Relaxed crystal structures

Ba2Sr3Si7 (P-62m), relaxed in r2SCAN:
{"group": "P-62m", "cell": {"a": 9.43, "c": 4.139}, "sites": [["Ba", "2c", "1/3", "2/3", 0], ["Sr", "3g", 0.2587, 0, 0.5], ["Si", "1a", 0, 0, 0], ["Si", "3f", 0.7415, 0, 0], ["Si", "3g", 0.6003, 0, 0.5]]}

SrSi6 (Cmcm), relaxed in r2SCAN:
{"group": "Cmcm", "cell": {"a": 4.464, "b": 10.273, "c": 11.752}, "sites": [["Sr", "4c", 0, 0.2735, 0.25], ["Si", "8f", 0, 0.2466, 0.5384], ["Si", "8f", 0, 0.5584, 0.352], ["Si", "8f", 0, 0.0226, 0.5999]]}

SrBeSi (P63/mmc), relaxed in r2SCAN:
{"group": "P6_3/mmc", "cell": {"a": 4.051, "c": 9.127}, "sites": [["Sr", "2a", 0, 0, 0], ["Be", "2c", "1/3", "2/3", 0.25], ["Si", "2d", "1/3", "2/3", 0.75]]}

Be2Si (Fm-3m), relaxed in r2SCAN:
{"group": "Fm-3m", "cell": {"a": 5.286}, "sites": [["Si", "4a", 0, 0, 0], ["Be", "8c", 0.25, 0.25, 0.25]]}

Ba4Si23 (Pm-3n), relaxed in r2SCAN:
{"group": "Pm-3n", "cell": {"a": 10.35}, "sites": [["Ba", "2a", 0, 0, 0], ["Ba", "6d", 0.25, 0.5, 0], ["Si", "6c", 0.25, 0, 0.5], ["Si", "16i", 0.1854, 0.1854, 0.1854], ["Si", "24k", 0, 0.3064, 0.1213]]}

Ba4Be3Si20 (Pm-3n), relaxed in r2SCAN:
{"group": "Pm-3n", "cell": {"a": 10.272}, "sites": [["Ba", "2a", 0, 0, 0], ["Ba", "6d", 0.25, 0.5, 0], ["Be", "6c", 0.25, 0, 0.5], ["Si", "16i", 0.1844, 0.1844, 0.1844], ["Si", "24k", 0, 0.3129, 0.1211]]}

SrBeSi5 (Cmc21), relaxed in r2SCAN:
{"group": "Cmc2_1", "cell": {"a": 3.954, "b": 10.579, "c": 12.652}, "sites": [["Sr", "4a", 0, 0.2876, 0.25], ["Si", "4a", 0, 0.2339, 0.5611], ["Si", "4a", 0, 0.2383, 0.9585], ["Si", "4a", 0, 0.5707, 0.3488], ["Si", "4a", 0, 0.5633, 0.1561], ["Be", "4a", 0, 0.024, 0.6058], ["Si", "4a", 0, 0.016, 0.9297]]}

SrBeSi5 (P21/c), relaxed in r2SCAN:
{"group": "P2_1/c", "cell": {"a": 5.586, "b": 12.799, "c": 7.855, "beta": 110.5}, "sites": [["Sr", "4e", 0.5712, 0.256, 0.1425], ["Si", "4e", 0.4874, 0.5469, 0.1286], ["Si", "4e", 0.4971, 0.5582, 0.6172], ["Be", "4e", 0.1398, 0.3393, 0.2861], ["Si", "4e", 0.1332, 0.3426, 0.781], ["Si", "4e", 0.0389, 0.5917, -0.0005], ["Si", "4e", 0.043, 0.5907, 0.522]]}

Sr4Be3Si20 (Pm-3n), relaxed in r2SCAN:
{"group": "Pm-3n", "cell": {"a": 10.17}, "sites": [["Sr", "2a", 0, 0, 0], ["Sr", "6d", 0.25, 0.5, 0], ["Be", "6c", 0.25, 0, 0.5], ["Si", "16i", 0.184, 0.184, 0.184], ["Si", "24k", 0, 0.3142, 0.1198]]}

Sr4Be4Si19 (I-43m), relaxed in r2SCAN:
{"group": "I-43m", "cell": {"a": 10.036}, "sites": [["Sr", "8c", 0.1773, 0.1773, 0.1773], ["Si", "2a", 0, 0, 0], ["Be", "8c", 0.3652, 0.3652, 0.3652], ["Si", "12d", 0.25, 0.5, 0], ["Si", "24g", 0.4127, 0.4127, 0.1513]]}

Sr2Be2Si15 (R3), relaxed in r2SCAN:
{"group": "R3", "cell": {"a": 10.437, "c": 25.352}, "sites": [["Sr", "3a", 0, 0, 0], ["Sr", "9b", 0.8263, 0.6532, 0.1623], ["Si", "3a", 0, 0, 0.1258], ["Si", "3a", 0, 0, 0.2196], ["Si", "9b", 0.1221, 0.2511, 0.0922], ["Si", "9b", 0.1237, 0.2533, 0.2468], ["Si", "9b", 0.2024, 0.4049, 0.1686], ["Be", "9b", 0.724, 0.6751, 0.0432], ["Si", "9b", 0.9429, 0.6707, 0.0432], ["Be", "3a", 0, 0, 0.8741], ["Si", "3a", 0, 0, 0.7823], ["Si", "9b", 0.8796, 0.761, 0.9045], ["Si", "9b", 0.867, 0.7471, 0.75], ["Si", "9b", 0.799, 0.5968, 0.8302], ["Si", "9b", 0.278, 0.3273, 0.9568], ["Si", "9b", 0.0436, 0.3244, 0.9601]]}

Ba4Be4Si19 (I-43m), relaxed in r2SCAN:
{"group": "I-43m", "cell": {"a": 10.155}, "sites": [["Ba", "8c", 0.1791, 0.1791, 0.1791], ["Si", "2a", 0, 0, 0], ["Be", "8c", 0.3656, 0.3656, 0.3656], ["Si", "12d", 0.25, 0.5, 0], ["Si", "24g", 0.4133, 0.4133, 0.1496]]}

SrAl2Si2 (P-3m1), relaxed in r2SCAN:
{"group": "P-3m1", "cell": {"a": 4.188, "c": 7.431}, "sites": [["Sr", "1a", 0, 0, 0], ["Al", "2d", "1/3", "2/3", 0.6244], ["Si", "2d", "1/3", "2/3", 0.2777]]}

SrSi8 (P-3m1), relaxed in r2SCAN:
{"group": "P-3m1", "cell": {"a": 3.874, "c": 14.815}, "sites": [["Sr", "1a", 0, 0, 0], ["Si", "2d", "1/3", "2/3", 0.1531], ["Si", "2d", "2/3", "1/3", 0.2094], ["Si", "2d", "2/3", "1/3", 0.3684], ["Si", "2c", 0, 0, 0.4204]]}

SrSi8 (R-3m), relaxed in r2SCAN:
{"group": "R-3m", "cell": {"a": 3.861, "c": 45.276}, "sites": [["Sr", "3a", 0, 0, 0], ["Si", "6c", 0, 0, 0.281], ["Si", "6c", 0, 0, 0.0717], ["Si", "6c", 0, 0, 0.1236], ["Si", "6c", 0, 0, 0.474]]}

SrSi9 (R-3m), relaxed in r2SCAN:
{"group": "R-3m", "cell": {"a": 3.878, "c": 97.545}, "sites": [["Sr", "6c", 0, 0, 0.0268], ["Si", "6c", 0, 0, 0.3375], ["Si", "6c", 0, 0, 0.2834], ["Si", "6c", 0, 0, 0.3917], ["Si", "6c", 0, 0, 0.4159], ["Si", "6c", 0, 0, 0.0904], ["Si", "6c", 0, 0, 0.1146], ["Si", "6c", 0, 0, 0.2108], ["Si", "6c", 0, 0, 0.1867], ["Si", "6c", 0, 0, 0.4879]]}

Ba4Be4Si19 (R3c), relaxed in r2SCAN:
{"group": "R3c", "cell": {"a": 14.481, "c": 17.81}, "sites": [["Ba", "6a", 0, 0, 0], ["Ba", "18b", 0.0026, 0.2413, 0.2445], ["Be", "18b", -0.0003, 0.7497, 0.2457], ["Be", "6a", 0, 0, 0.1808], ["Si", "6a", 0, 0, 0.8074], ["Si", "18b", 0.1228, 0.2452, 0.0583], ["Si", "18b", 0.8783, 0.7545, 0.9356], ["Si", "18b", 0.8585, 0.0225, 0.1415], ["Si", "18b", 0.1448, 0.9773, 0.8527], ["Si", "18b", 0.9344, 0.1834, 0.0608], ["Si", "18b", 0.0655, 0.816, 0.9328]]}

Ba4Be4Si19 (P42mc), relaxed in r2SCAN:
{"group": "P4_2mc", "cell": {"a": 10.212, "c": 10.311}, "sites": [["Ba", "2c", 0, 0.5, 0], ["Ba", "4d", 0.2444, 0, 0.0003], ["Ba", "2b", 0.5, 0.5, 0.2462], ["Be", "4e", 0.2485, 0.5, 0.4953], ["Be", "4d", 0.1915, 0, 0.6149], ["Si", "2a", 0, 0, 0.2392], ["Si", "4d", 0.1887, 0, 0.3822], ["Si", "8f", 0.1793, 0.3113, 0.1782], ["Si", "8f", 0.1855, 0.3155, 0.8115], ["Si", "4e", 0.1225, 0.5, 0.3071], ["Si", "4e", 0.121, 0.5, 0.6836], ["Si", "8f", 0.3124, 0.3789, -0.0018]]}

Ba4Be4Si19 (P-43n), relaxed in r2SCAN:
{"group": "P-43n", "cell": {"a": 10.232}, "sites": [["Ba", "2a", 0, 0, 0], ["Ba", "6c", 0.25, 0.5, 0], ["Si", "6d", 0.25, 0, 0.5], ["Be", "8e", 0.1841, 0.1841, 0.1841], ["Si", "8e", 0.8086, 0.8086, 0.8086], ["Si", "24i", 0.0048, 0.302, 0.1211]]}
